Relaxed structures from a DFT study of a regular Si-O bond near the interface of SiO2 on the polar faces of 4H-SiC

They can include metastable forms and reference structures, such as a clean host or a free molecule. Learned potentials proposed many of the starting structures, and made any amorphous part.

A reaction's end (C91H10O64Si120), relaxed in r2SCAN:
285
Lattice="11.0972 0 0 -0.4268 11.089 0 -0.8096 0.6209 25.9901" pbc="T T T"
C 4.053 4.638 0.499
C 4.925 1.638 0.643
C 3.163 7.628 0.621
C 7.954 1.044 0.732
C 0.965 5.304 0.723
C 6.151 6.866 0.694
C 8.269 9.03 0.697
C 10.843 0.115 0.757
C 1.878 2.386 0.754
C 10.006 3.055 0.779
C 7.026 3.893 0.772
C 9.177 6.069 0.809
C 0.175 8.292 0.797
C 5.296 9.819 0.779
C 2.31 10.563 0.752
Si 3.618 2.902 1.229
Si 2.747 5.856 1.165
Si 6.589 2.179 1.343
Si 5.731 5.133 1.288
Si 7.847 7.324 1.346
Si 4.87 8.088 1.327
Si 1.889 8.821 1.336
Si 7.026 10.324 1.266
Si 1.451 0.665 1.372
Si 0.598 3.582 1.378
Si 8.731 4.32 1.385
Si -0.233 6.588 1.43
Si 9.975 9.503 1.371
Si 4.027 11.046 1.356
Si 9.626 1.369 1.49
C 2.744 5.846 3.123
C 6.589 2.155 3.231
C 3.613 2.902 3.158
C 5.723 5.114 3.19
C 7.869 7.321 3.23
C 4.872 8.074 3.213
C 1.899 8.808 3.225
C 7.028 10.315 3.189
C 4.029 11.039 3.235
C 1.461 0.672 3.253
C 9.595 1.393 3.326
C 0.611 3.613 3.258
C 8.729 4.359 3.26
C -0.229 6.574 3.284
C 9.993 9.525 3.254
Si 3.178 1.182 3.849
Si 5.304 3.39 3.838
Si 2.332 4.128 3.819
Si 4.443 6.343 3.82
Si 1.489 7.075 3.847
Si 6.587 8.574 3.833
Si 6.165 0.434 3.856
Si 0.203 1.9 3.917
Si 8.292 2.637 3.889
Si 10.438 4.847 3.891
Si 7.432 5.597 3.853
Si 9.575 7.807 3.884
Si 3.6 9.31 3.858
Si 0.613 10.029 3.872
Si 8.721 10.757 3.896
C 5.308 3.385 5.74
C 2.333 4.126 5.735
C 7.437 5.599 5.747
C 4.449 6.344 5.727
C 1.484 7.076 5.745
C 6.587 8.569 5.734
C 6.165 0.425 5.751
C 3.179 1.176 5.751
C 0.195 1.901 5.794
C 8.292 2.638 5.773
C 10.435 4.852 5.773
C 9.579 7.811 5.767
C 3.602 9.308 5.753
C 0.617 10.033 5.765
C 8.721 10.764 5.78
Si 1.478 0.671 6.395
Si 9.576 1.406 6.396
Si 6.581 2.147 6.383
Si 3.607 2.894 6.38
Si 0.628 3.63 6.391
Si 8.721 4.366 6.382
Si 5.726 5.111 6.365
Si 2.754 5.847 6.377
Si -0.226 6.581 6.376
Si 7.863 7.329 6.367
Si 4.879 8.071 6.364
Si 1.901 8.801 6.383
Si 10.008 9.536 6.393
Si 7.01 10.285 6.39
Si 4.032 11.032 6.384
C 7.863 7.335 8.248
C 1.479 0.672 8.282
C 9.576 1.409 8.277
C 6.581 2.143 8.271
C 3.61 2.887 8.277
C 0.628 3.629 8.277
C 8.723 4.366 8.263
C 5.726 5.111 8.254
C 2.75 5.846 8.272
C -0.226 6.583 8.257
C 4.88 8.072 8.255
C 1.9 8.8 8.274
C 10.012 9.541 8.274
C 7.01 10.291 8.278
C 4.033 11.029 8.282
Si 7.87 0.927 8.918
Si 4.884 1.66 8.943
Si 1.908 2.401 8.918
Si 10.015 3.132 8.899
Si 7.003 3.869 8.874
Si 4.021 4.611 8.906
Si 1.044 5.352 8.914
Si 9.154 6.106 8.862
Si 6.155 6.84 8.881
Si 3.183 7.57 8.908
Si 0.192 8.301 8.904
Si 8.296 9.061 8.889
Si 5.306 9.791 8.914
Si 2.331 10.525 8.909
Si -0.662 11.271 8.902
C 6.994 3.867 10.745
C 9.147 6.113 10.729
C 7.878 0.934 10.824
C 1.911 2.402 10.816
C 10.013 3.135 10.791
C 4.014 4.61 10.802
C 1.041 5.345 10.819
C 6.153 6.844 10.77
C 3.187 7.57 10.811
C 0.189 8.289 10.8
C 8.297 9.073 10.774
C 5.309 9.792 10.817
C 2.333 10.522 10.795
C -0.658 11.274 10.788
C 4.89 1.659 10.879
Si 8.7 4.388 11.303
Si 1.482 0.67 11.401
Si 9.594 1.415 11.447
Si 5.729 5.107 11.368
Si 2.749 5.848 11.444
Si -0.262 6.552 11.43
Si 7.868 7.344 11.356
Si 1.897 8.799 11.417
Si 10.015 9.545 11.392
Si 7.017 10.296 11.431
Si 6.619 2.171 11.485
Si 3.601 2.903 11.498
Si 0.62 3.617 11.454
Si 4.891 8.071 11.454
Si 4.025 11.002 11.478
C 8.658 4.426 13.107
C 5.733 5.112 13.221
C 7.869 7.359 13.218
C 1.502 0.656 13.256
C 2.754 5.863 13.341
C 1.882 8.791 13.289
C 10.023 9.541 13.267
C 7.019 10.308 13.319
C 9.625 1.411 13.375
C 6.659 2.182 13.435
C 0.615 3.591 13.363
C -0.289 6.507 13.35
C 4.902 8.07 13.396
C 4.029 10.982 13.397
C 3.604 2.919 13.46
Si 7.427 5.643 13.761
Si 9.576 7.804 13.841
Si 10.294 4.71 13.941
Si 4.494 6.319 13.913
Si 1.417 7.076 13.908
Si 6.635 8.577 13.943
Si 0.629 10.031 13.883
Si 8.742 10.768 13.909
Si 6.169 0.439 13.977
Si 3.18 1.144 13.959
Si 0.258 1.843 13.97
Si 8.464 2.79 13.98
Si 5.367 3.43 13.971
Si 2.267 4.188 14.032
Si 3.552 9.224 14.036
C 9.486 3.718 15.407
O 7.298 5.666 15.411
H 1.285 7.162 15.357
O 4.661 6.175 15.542
O 9.457 7.916 15.48
O 0.694 10.178 15.532
O 6.046 0.407 15.593
O 2.982 1.006 15.591
O 0.451 1.602 15.631
O 5.523 3.651 15.595
O 1.999 4.477 15.646
O 6.957 8.618 15.581
O 8.751 10.536 15.553
O 3.328 8.944 15.655
H 7.862 6.244 15.933
H 8.792 4.312 15.991
H 10.14 3.2 16.096
Si 8.455 9.04 16.128
Si 1.56 0.513 16.215
Si 5.243 4.979 16.499
H 10.334 1.546 17.126
Si 2.437 5.124 17.085
O 2.43 6.745 17.111
Si 3.08 8.234 17.112
Si 6.205 0.739 17.151
O 7.44 1.768 17.308
O 3.92 4.576 17.386
O 4.873 1.454 17.748
O 6.237 5.354 17.723
O 8.724 8.96 17.694
O 4.546 8.167 17.783
O 1.23 11.492 17.818
O 6.067 10.403 17.883
O 9.984 1.47 18.021
O 2.103 9.103 18.073
O 1.525 4.566 18.305
Si 8.574 2.14 18.398
O 8.695 3.762 18.521
Si 5.562 9.062 18.648
O 8.909 6.471 18.67
Si 8.375 7.985 18.937
Si 1.48 10.321 18.941
Si 4.552 2.215 19.148
O 6.768 8.074 19.07
O 2.989 2.593 19.29
Si 5.845 5.049 19.297
O 5.484 3.481 19.422
Si 8.67 5.071 19.48
Si 1.881 3.705 19.642
O 0.059 10.016 19.639
O 8.1 1.464 19.792
H 4.792 5.916 19.818
O 4.823 9.541 19.988
O 0.518 3.009 20.178
O 7.21 5.233 20.16
O 2.492 10.675 20.178
O 4.968 1.156 20.29
O 9.061 8.571 20.262
O 9.786 4.875 20.627
Si 4.047 10.765 20.677
Si 10.086 9.694 20.805
O 2.424 4.659 20.869
Si 8.65 1.169 21.277
Si -0.527 3.61 21.276
O 9.23 10.983 21.285
O 9.519 2.474 21.712
O 1.045 6.71 21.746
O -0.239 9.038 22.071
O 7.347 0.934 22.229
Si 1.641 5.256 22.164
O 4.513 10.669 22.228
O 0.396 4.229 22.481
Si 0.188 7.648 22.751
Si 5.613 11.525 23.074
O 9.96 6.805 23.199
O 2.521 5.515 23.501
O 5.21 1.573 23.835
O 1.136 7.925 24.042
O 8.827 4.467 24.096
O 4.101 3.706 24.221
O 9.759 2.038 24.312
O 5.071 5.995 24.306
O 3.93 8.188 24.265
O 6.673 8.248 24.275
O 2.382 10.123 24.331
O 8.699 10.382 24.328
O 6.148 10.653 24.313
O -0.009 11.241 24.329
O 2.611 1.591 24.364
Si 9.586 5.884 24.467
Si 3.669 5.182 24.6
Si 4.065 2.21 24.75
Si 5.314 7.517 24.816
Si 2.435 8.567 24.761
Si 7.309 9.674 24.834
Si 1.491 11.324 24.9
Si 9.624 11.632 24.882
Si 8.792 3.128 25.041
O 7.44 2.145 25.322
O -0.098 5.67 25.282
O 8.544 6.77 25.35
H 0.987 3.02 25.649
H 6.249 4.502 25.667
H -0.655 8.865 25.692
H 4.456 10.45 25.676

A reaction's end (C91H10O64Si120), relaxed in r2SCAN:
285
Lattice="11.0972 0 0 -0.4268 11.089 0 -0.8096 0.6209 25.9901" pbc="T T T"
C 4.06 4.633 0.498
C 4.931 1.634 0.64
C 3.179 7.619 0.631
C 7.965 1.034 0.724
C 1.888 2.375 0.747
C 0.974 5.296 0.718
C 6.162 6.855 0.691
C 8.279 9.02 0.688
C 2.321 10.552 0.747
C 10.853 0.105 0.751
C 10.018 3.045 0.776
C 7.035 3.881 0.764
C 9.184 6.059 0.808
C 0.186 8.281 0.792
C 5.307 9.809 0.771
Si 3.626 2.894 1.225
Si 2.755 5.847 1.164
Si 6.598 2.167 1.334
Si 5.74 5.122 1.282
Si 7.856 7.314 1.341
Si 4.883 8.078 1.327
Si 1.899 8.811 1.334
Si 7.037 10.313 1.258
Si 4.036 11.036 1.349
Si 1.462 0.653 1.366
Si 0.608 3.572 1.372
Si 8.739 4.308 1.379
Si -0.224 6.577 1.424
Si 9.985 9.492 1.363
Si 9.636 1.357 1.483
C 2.751 5.831 3.117
C 1.47 0.656 3.247
C 6.596 2.138 3.222
C 3.62 2.887 3.153
C 5.729 5.098 3.183
C 7.876 7.308 3.223
C 4.881 8.06 3.209
C 1.905 8.794 3.222
C 10.001 9.509 3.245
C 7.035 10.299 3.18
C 4.036 11.024 3.229
C 9.603 1.375 3.318
C 0.62 3.596 3.251
C 8.736 4.343 3.251
C -0.221 6.559 3.277
Si 6.172 0.415 3.848
Si 3.186 1.165 3.845
Si 5.311 3.372 3.83
Si 2.341 4.112 3.811
Si 7.439 5.581 3.842
Si 4.449 6.328 3.812
Si 1.497 7.059 3.839
Si 6.593 8.559 3.826
Si 0.211 1.882 3.909
Si 8.299 2.618 3.878
Si 10.446 4.83 3.879
Si 9.582 7.792 3.875
Si 3.608 9.295 3.853
Si 0.619 10.014 3.867
Si 8.727 10.738 3.886
C 6.169 0.399 5.743
C 3.184 1.154 5.75
C 5.313 3.361 5.733
C 2.343 4.106 5.722
C 7.441 5.579 5.734
C 4.453 6.326 5.718
C 1.493 7.057 5.734
C 6.59 8.549 5.726
C 3.606 9.288 5.748
C 0.199 1.879 5.785
C 8.296 2.612 5.76
C 10.442 4.832 5.757
C 9.584 7.791 5.758
C 0.619 10.014 5.762
C 8.723 10.737 5.768
Si 5.729 5.091 6.348
Si 1.481 0.651 6.394
Si 9.577 1.376 6.379
Si 6.586 2.117 6.371
Si 3.612 2.874 6.376
Si 0.639 3.611 6.37
Si 8.726 4.342 6.36
Si 2.76 5.824 6.369
Si -0.216 6.562 6.357
Si 7.865 7.311 6.352
Si 4.883 8.051 6.36
Si 1.905 8.783 6.376
Si 10.009 9.514 6.389
Si 7.014 10.26 6.386
Si 4.037 11.008 6.382
C 0.642 3.608 8.248
C 8.728 4.335 8.236
C 5.724 5.088 8.23
C -0.214 6.564 8.231
C 7.862 7.313 8.229
C 1.479 0.651 8.285
C 9.573 1.368 8.254
C 6.581 2.102 8.258
C 3.612 2.864 8.276
C 2.753 5.818 8.265
C 4.883 8.046 8.256
C 1.901 8.78 8.265
C 10.009 9.516 8.275
C 7.013 10.259 8.279
C 4.035 11 8.282
Si 10.037 3.085 8.84
Si 6.99 3.835 8.83
Si 9.164 6.09 8.811
Si 7.871 0.889 8.921
Si 4.88 1.631 8.937
Si 1.908 2.382 8.918
Si 4.029 4.587 8.906
Si 1.043 5.328 8.901
Si 6.16 6.807 8.871
Si 3.178 7.544 8.894
Si 0.195 8.28 8.893
Si 8.294 9.03 8.898
Si 5.312 9.765 8.921
Si 2.331 10.502 8.91
Si -0.664 11.246 8.904
C 10.048 3.07 10.698
C 6.981 3.819 10.683
C 9.166 6.089 10.656
C 7.875 0.883 10.845
C 1.903 2.39 10.826
C 4.028 4.587 10.813
C 1.031 5.323 10.813
C 6.16 6.802 10.762
C 3.17 7.539 10.787
C 0.189 8.272 10.786
C 8.296 9.025 10.797
C 5.314 9.757 10.835
C 2.329 10.5 10.801
C -0.666 11.251 10.796
C 4.876 1.627 10.868
Si 8.731 4.327 11.091
Si 7.888 7.267 11.344
Si 1.474 0.654 11.408
Si 9.589 1.405 11.447
Si 5.763 5.067 11.378
Si 2.742 5.819 11.433
Si -0.272 6.546 11.412
Si 4.871 8.021 11.421
Si 1.893 8.774 11.413
Si 10.017 9.519 11.395
Si 6.603 2.133 11.455
Si 3.595 2.881 11.5
Si 0.595 3.6 11.453
Si 7.024 10.238 11.49
Si 4.025 10.973 11.486
C 8.741 4.307 12.816
C 7.917 7.221 13.21
C 1.484 0.658 13.266
C 5.803 5.052 13.261
C 2.741 5.828 13.323
C -0.317 6.537 13.344
C 4.854 7.994 13.321
C 1.876 8.769 13.292
C 10.03 9.54 13.263
C 9.591 1.442 13.405
C 6.623 2.137 13.384
C 0.554 3.609 13.407
C 4.027 10.947 13.409
C 3.578 2.902 13.467
C 7.035 10.199 13.465
Si 7.625 5.401 13.764
Si 8.354 2.852 13.874
Si 10.184 4.776 13.859
Si 4.496 6.242 13.898
Si 1.41 7.052 13.905
Si 9.541 7.837 13.868
Si 6.593 8.349 13.872
Si 0.636 10.026 13.887
Si 6.162 0.4 14.025
Si 3.173 1.124 13.969
Si 0.233 1.858 13.992
Si 5.349 3.378 13.959
Si 2.228 4.182 14.049
Si 3.557 9.178 14.022
Si 8.792 10.78 13.955
C 8.704 4.391 15.141
H 1.299 7.134 15.361
O 6.481 7.625 15.389
O 4.538 5.985 15.522
O 9.285 8.059 15.495
O 0.736 10.183 15.537
O 5.959 0.538 15.628
O 2.983 1.008 15.602
O 0.47 1.663 15.649
O 5.535 3.576 15.588
O 3.393 8.888 15.649
O 9.176 10.737 15.567
O 1.951 4.51 15.661
H 7.328 7.283 15.709
Si 1.554 0.535 16.226
H 8.672 4.432 16.227
H 6.639 8.865 16.353
Si 8.831 9.376 16.378
Si 5.104 4.828 16.514
O 7.247 9.611 16.49
H 10.384 1.827 17.064
Si 2.386 5.132 17.108
Si 3.151 8.249 17.144
Si 6.104 0.932 17.179
O 2.512 6.749 17.169
O 7.429 1.849 17.334
O 3.825 4.464 17.433
O 6.194 5.277 17.622
O 4.832 1.799 17.706
O 4.625 8.259 17.828
O 1.224 11.497 17.829
O 10.004 1.634 17.932
O 9.371 9.071 17.86
O 2.131 9.117 18.063
O 5.689 10.695 18.093
O 1.46 4.601 18.328
Si 8.592 2.239 18.388
O 8.684 3.866 18.534
O 8.984 6.588 18.698
Si 5.607 9.207 18.706
O 6.991 8.384 18.902
Si 8.596 8.148 18.964
Si 1.528 10.336 18.952
Si 4.513 2.335 19.2
Si 5.823 5.144 19.243
O 2.933 2.623 19.394
Si 8.672 5.189 19.479
O 5.386 3.63 19.581
H 4.805 6.112 19.643
Si 1.828 3.756 19.678
O 0.152 10.068 19.749
O 8.189 1.517 19.783
O 7.184 5.394 20.083
O 4.943 9.492 20.148
O 2.596 10.679 20.134
O 5.019 1.185 20.215
O 0.456 3.084 20.216
O 9.129 8.634 20.398
O 9.736 4.966 20.67
Si 4.13 10.795 20.669
O 2.386 4.735 20.875
Si -0.94 9.778 20.903
Si 8.682 1.24 21.291
Si -0.571 3.705 21.316
O 9.302 11.085 21.334
O 9.477 2.575 21.762
O 1.039 6.789 21.766
O 7.366 0.975 22.218
Si 1.627 5.33 22.18
O -0.2 9.129 22.19
O 4.505 10.788 22.244
O 0.371 4.319 22.508
Si 0.185 7.696 22.801
Si 5.643 11.581 23.087
O 9.955 6.84 23.216
O 2.526 5.571 23.504
O 5.274 1.633 23.878
O 8.839 4.466 24.092
O 1.13 7.908 24.104
O 4.04 3.707 24.202
O 2.641 1.56 24.35
O 9.788 2.037 24.31
O 5.084 5.98 24.308
O 3.938 8.171 24.267
O 6.676 8.249 24.268
O 2.393 10.102 24.328
O 8.713 10.378 24.322
O 6.168 10.662 24.296
O 0.007 11.237 24.328
Si 9.591 5.887 24.464
Si 3.664 5.192 24.598
Si 4.071 2.218 24.751
Si 5.327 7.506 24.813
Si 2.449 8.553 24.778
Si 7.318 9.672 24.823
Si 1.508 11.307 24.894
Si 9.639 11.626 24.877
Si 8.814 3.124 25.036
O 7.473 2.127 25.318
O -0.096 5.658 25.279
O 8.542 6.762 25.35
H 0.998 3.007 25.641
H 6.257 4.491 25.659
H -0.642 8.855 25.687
H 4.465 10.437 25.668

A reaction's end (C91H10O64Si120), relaxed in r2SCAN:
285
Lattice="11.0972 0 0 -0.4268 11.089 0 -0.8096 0.6209 25.9901" pbc="T T T"
C 4.052 4.639 0.498
C 4.923 1.639 0.642
C 3.162 7.629 0.621
C 7.952 1.045 0.731
C 0.963 5.305 0.722
C 6.15 6.867 0.694
C 8.267 9.031 0.696
C 10.841 0.116 0.756
C 1.877 2.387 0.753
C 10.005 3.056 0.779
C 7.025 3.894 0.771
C 9.175 6.071 0.808
C 0.174 8.293 0.797
C 5.295 9.82 0.778
C 2.309 10.564 0.751
Si 3.617 2.903 1.228
Si 2.746 5.857 1.165
Si 6.588 2.179 1.342
Si 5.73 5.134 1.287
Si 7.845 7.324 1.346
Si 4.869 8.089 1.327
Si 1.887 8.822 1.335
Si 7.025 10.325 1.266
Si 1.45 0.666 1.372
Si 0.597 3.583 1.378
Si 8.729 4.321 1.385
Si -0.234 6.589 1.429
Si 9.974 9.504 1.37
Si 4.025 11.047 1.355
Si 9.624 1.369 1.489
C 2.743 5.847 3.123
C 6.588 2.156 3.231
C 3.612 2.903 3.158
C 5.721 5.115 3.19
C 7.868 7.322 3.229
C 4.871 8.075 3.212
C 1.898 8.809 3.224
C 7.027 10.316 3.188
C 4.028 11.04 3.234
C 1.46 0.673 3.253
C 9.594 1.394 3.325
C 0.61 3.614 3.258
C 8.728 4.36 3.259
C -0.23 6.575 3.284
C 9.992 9.526 3.253
Si 3.177 1.183 3.848
Si 5.303 3.391 3.838
Si 2.331 4.129 3.818
Si 4.442 6.344 3.82
Si 1.488 7.076 3.846
Si 6.586 8.575 3.832
Si 6.164 0.435 3.856
Si 0.202 1.901 3.917
Si 8.291 2.638 3.889
Si 10.437 4.848 3.89
Si 7.431 5.598 3.852
Si 9.574 7.808 3.883
Si 3.599 9.311 3.858
Si 0.612 10.03 3.871
Si 8.72 10.758 3.895
C 5.306 3.386 5.74
C 2.332 4.128 5.734
C 7.436 5.6 5.747
C 4.448 6.345 5.726
C 1.483 7.077 5.744
C 6.586 8.57 5.734
C 6.164 0.427 5.75
C 3.178 1.177 5.75
C 0.194 1.902 5.793
C 8.291 2.639 5.773
C 10.434 4.854 5.772
C 9.578 7.812 5.766
C 3.601 9.309 5.753
C 0.616 10.034 5.764
C 8.72 10.765 5.779
Si 1.477 0.672 6.395
Si 9.574 1.407 6.396
Si 6.58 2.148 6.382
Si 3.606 2.895 6.38
Si 0.627 3.631 6.39
Si 8.72 4.367 6.382
Si 5.725 5.112 6.364
Si 2.753 5.848 6.376
Si -0.228 6.582 6.376
Si 7.862 7.33 6.366
Si 4.878 8.072 6.363
Si 1.9 8.802 6.383
Si 10.007 9.537 6.392
Si 7.009 10.286 6.389
Si 4.031 11.033 6.384
C 7.862 7.336 8.247
C 1.477 0.673 8.281
C 9.575 1.41 8.276
C 6.579 2.144 8.271
C 3.608 2.888 8.277
C 0.627 3.631 8.277
C 8.722 4.367 8.262
C 5.724 5.113 8.253
C 2.749 5.847 8.271
C -0.228 6.585 8.257
C 4.879 8.073 8.255
C 1.899 8.801 8.274
C 10.011 9.542 8.274
C 7.009 10.292 8.277
C 4.032 11.031 8.281
Si 7.869 0.928 8.918
Si 4.883 1.661 8.942
Si 1.906 2.402 8.917
Si 10.014 3.133 8.898
Si 7.002 3.87 8.874
Si 4.02 4.612 8.905
Si 1.043 5.353 8.913
Si 9.152 6.107 8.861
Si 6.154 6.841 8.881
Si 3.182 7.571 8.907
Si 0.191 8.302 8.904
Si 8.295 9.062 8.889
Si 5.305 9.792 8.913
Si 2.33 10.527 8.908
Si -0.663 11.272 8.902
C 6.992 3.868 10.744
C 9.146 6.115 10.728
C 7.877 0.935 10.823
C 1.91 2.403 10.815
C 10.012 3.136 10.79
C 4.013 4.611 10.801
C 1.04 5.346 10.818
C 6.151 6.845 10.769
C 3.186 7.572 10.81
C 0.187 8.29 10.799
C 8.296 9.074 10.773
C 5.308 9.793 10.816
C 2.332 10.523 10.795
C -0.659 11.276 10.787
C 4.889 1.66 10.878
Si 8.699 4.389 11.302
Si 1.481 0.671 11.4
Si 9.593 1.416 11.446
Si 5.728 5.108 11.367
Si 2.748 5.85 11.443
Si -0.263 6.554 11.429
Si 7.866 7.345 11.355
Si 1.895 8.8 11.416
Si 10.014 9.546 11.392
Si 7.016 10.297 11.43
Si 6.618 2.172 11.484
Si 3.6 2.904 11.497
Si 0.619 3.618 11.453
Si 4.89 8.072 11.454
Si 4.024 11.004 11.478
C 8.657 4.427 13.106
C 5.732 5.113 13.221
C 7.868 7.36 13.217
C 1.501 0.657 13.255
C 2.753 5.864 13.341
C -0.29 6.508 13.35
C 1.88 8.792 13.289
C 10.022 9.542 13.267
C 7.018 10.309 13.318
C 9.624 1.412 13.374
C 6.658 2.183 13.435
C 0.613 3.593 13.362
C 4.901 8.071 13.395
C 4.028 10.984 13.396
C 3.603 2.92 13.459
Si 7.426 5.644 13.761
Si 9.575 7.805 13.841
Si 10.293 4.711 13.94
Si 4.493 6.32 13.912
Si 1.415 7.077 13.908
Si 6.634 8.578 13.942
Si 0.628 10.032 13.882
Si 8.741 10.769 13.909
Si 6.168 0.44 13.976
Si 3.179 1.145 13.958
Si 0.257 1.845 13.97
Si 8.463 2.791 13.98
Si 5.365 3.432 13.971
Si 2.266 4.189 14.031
Si 3.55 9.226 14.036
C 9.485 3.719 15.407
O 7.298 5.668 15.41
H 1.284 7.163 15.356
O 4.66 6.176 15.541
O 9.455 7.917 15.479
O 0.692 10.179 15.531
O 6.045 0.408 15.592
O 2.981 1.007 15.59
O 0.451 1.603 15.631
O 5.523 3.653 15.594
O 1.997 4.478 15.646
O 6.956 8.62 15.581
O 8.75 10.537 15.552
O 3.327 8.945 15.654
H 7.861 6.249 15.93
H 8.791 4.313 15.99
H 10.14 3.202 16.095
Si 8.454 9.041 16.127
Si 1.559 0.514 16.214
Si 5.242 4.981 16.498
H 10.332 1.548 17.122
Si 2.436 5.125 17.084
O 2.429 6.746 17.11
Si 3.079 8.235 17.112
Si 6.204 0.74 17.151
O 7.438 1.77 17.308
O 3.919 4.577 17.385
O 4.872 1.454 17.747
O 6.236 5.355 17.722
O 8.723 8.961 17.693
O 4.544 8.168 17.782
O 1.229 11.493 17.818
O 6.066 10.404 17.882
O 9.982 1.47 18.017
O 2.101 9.103 18.073
O 1.524 4.568 18.304
Si 8.574 2.141 18.396
O 8.695 3.763 18.521
Si 5.561 9.063 18.647
O 8.909 6.473 18.67
Si 8.374 7.986 18.936
Si 1.479 10.322 18.941
Si 4.55 2.216 19.147
O 6.767 8.074 19.068
O 2.987 2.594 19.29
Si 5.844 5.05 19.296
O 5.483 3.482 19.421
Si 8.669 5.071 19.479
Si 1.88 3.706 19.641
O 0.058 10.017 19.638
O 8.101 1.465 19.791
H 4.791 5.917 19.817
O 4.822 9.542 19.987
O 0.516 3.01 20.177
O 7.209 5.234 20.159
O 2.491 10.675 20.177
O 4.967 1.157 20.289
O 9.059 8.573 20.261
O 9.785 4.876 20.627
Si 4.045 10.765 20.676
Si 10.084 9.696 20.805
O 2.423 4.66 20.868
Si 8.649 1.17 21.276
Si -0.528 3.611 21.276
O 9.229 10.984 21.285
O 9.518 2.475 21.712
O 1.044 6.711 21.746
O -0.24 9.039 22.07
O 7.345 0.935 22.227
Si 1.64 5.257 22.164
O 4.512 10.67 22.227
O 0.395 4.23 22.48
Si 0.187 7.649 22.751
Si 5.612 11.526 23.073
O 9.959 6.806 23.198
O 2.52 5.516 23.5
O 5.209 1.574 23.834
O 1.135 7.926 24.041
O 8.826 4.468 24.095
O 4.099 3.707 24.22
O 9.758 2.039 24.311
O 5.07 5.996 24.306
O 3.929 8.189 24.264
O 6.671 8.25 24.274
O 2.38 10.124 24.33
O 8.698 10.383 24.327
O 6.146 10.654 24.312
O -0.01 11.242 24.328
O 2.609 1.591 24.364
Si 9.584 5.885 24.466
Si 3.667 5.183 24.6
Si 4.064 2.211 24.749
Si 5.313 7.518 24.815
Si 2.434 8.568 24.761
Si 7.307 9.675 24.833
Si 1.49 11.325 24.899
Si 9.623 11.633 24.881
Si 8.791 3.129 25.04
O 7.439 2.146 25.322
O -0.099 5.671 25.281
O 8.543 6.771 25.35
H 0.986 3.021 25.648
H 6.248 4.503 25.667
H -0.656 8.866 25.691
H 4.455 10.451 25.676
